Relaxed point defects in SmMnSb2 (P4/nmm)

Each is one defect in a periodic cell, named by the atoms that it adds and removes. Nearby atoms may have rearranged, and its site needn't be the most stable one. Unless it was free, the lattice is the bulk crystal's, which may come from another functional.

One Mn vacancy (Mn19Sb40Sm20, net moment 4 μB), relaxed in r2SCAN:
79
Lattice="-4.3018 8.6037 0 8.6037 4.3018 0 -12.9055 8.6037 -21.6432" pbc="T T T"
Sb -11.829 11.831 -21.631
Sb -7.529 11.827 -21.632
Sb -5.373 13.982 -21.631
Sb -16.129 16.135 -21.632
Sb -11.829 16.13 -21.631
Sb -7.528 16.132 -21.64
Sb -13.981 18.283 -21.63
Sb -9.685 18.284 -21.631
Sm -11.815 9.677 -19.122
Sm -7.544 9.678 -19.121
Sm -11.83 13.979 -19.133
Sm -7.549 13.973 -19.142
Sm -7.508 18.287 -19.142
Sb -5.377 11.828 -18.064
Sb -9.676 16.144 -18.05
Sb -9.681 11.825 -17.986
Sb -13.979 16.133 -17.986
Sb -5.38 16.116 -18.05
Mn -7.531 7.525 -16.227
Mn -5.36 9.694 -16.225
Mn -11.826 11.836 -16.227
Mn -7.525 11.828 -16.238
Mn -3.231 11.833 -16.238
Mn -9.695 13.997 -16.239
Mn -5.394 13.964 -16.226
Mn -7.529 16.133 -16.232
Mn -5.361 18.265 -16.239
Sb -7.532 9.684 -14.48
Sb -3.223 13.981 -14.48
Sb -3.212 9.678 -14.414
Sb -11.83 13.983 -14.401
Sb -7.542 13.986 -14.415
Sm -5.383 7.55 -13.323
Sm -9.679 11.816 -13.342
Sm -5.377 11.832 -13.331
Sm -1.074 11.847 -13.342
Sm -5.371 16.114 -13.323
Sb -5.378 5.373 -10.833
Sb -7.531 7.53 -10.833
Sb -3.226 7.527 -10.826
Sb -5.374 9.68 -10.822
Sb -1.076 9.685 -10.833
Sb -7.526 11.829 -10.835
Sb -3.227 11.83 -10.834
Sb -5.383 13.98 -10.823
Sb -1.077 13.982 -10.833
Sb -3.223 16.128 -10.834
Sm -3.23 5.375 -8.338
Sm -7.529 9.678 -8.338
Sm -3.225 9.677 -8.338
Sm 1.074 9.677 -8.34
Sm -3.227 13.978 -8.338
Sb -5.378 7.526 -7.232
Sb -1.075 7.526 -7.233
Sb 3.226 7.525 -7.235
Sb -5.378 11.828 -7.234
Sb -1.076 11.829 -7.234
Mn -3.227 3.228 -5.411
Mn -1.075 5.376 -5.411
Mn 3.226 5.376 -5.411
Mn -3.226 7.53 -5.41
Mn 1.075 7.529 -5.411
Mn -5.376 9.679 -5.41
Mn -1.076 9.678 -5.412
Mn 3.228 9.677 -5.411
Mn -3.227 11.831 -5.411
Mn 1.074 11.832 -5.411
Sb -3.226 5.38 -3.588
Sb 1.076 5.379 -3.589
Sb 5.377 5.38 -3.589
Sb -3.225 9.681 -3.587
Sb 1.075 9.682 -3.589
Sm -1.074 3.226 -2.484
Sm -1.073 7.531 -2.483
Sm 3.226 7.533 -2.484
Sm -1.076 11.832 -2.483
Sm 3.227 11.832 -2.481
Sb -1.074 5.374 0.002
Sb 3.225 5.382 0.001
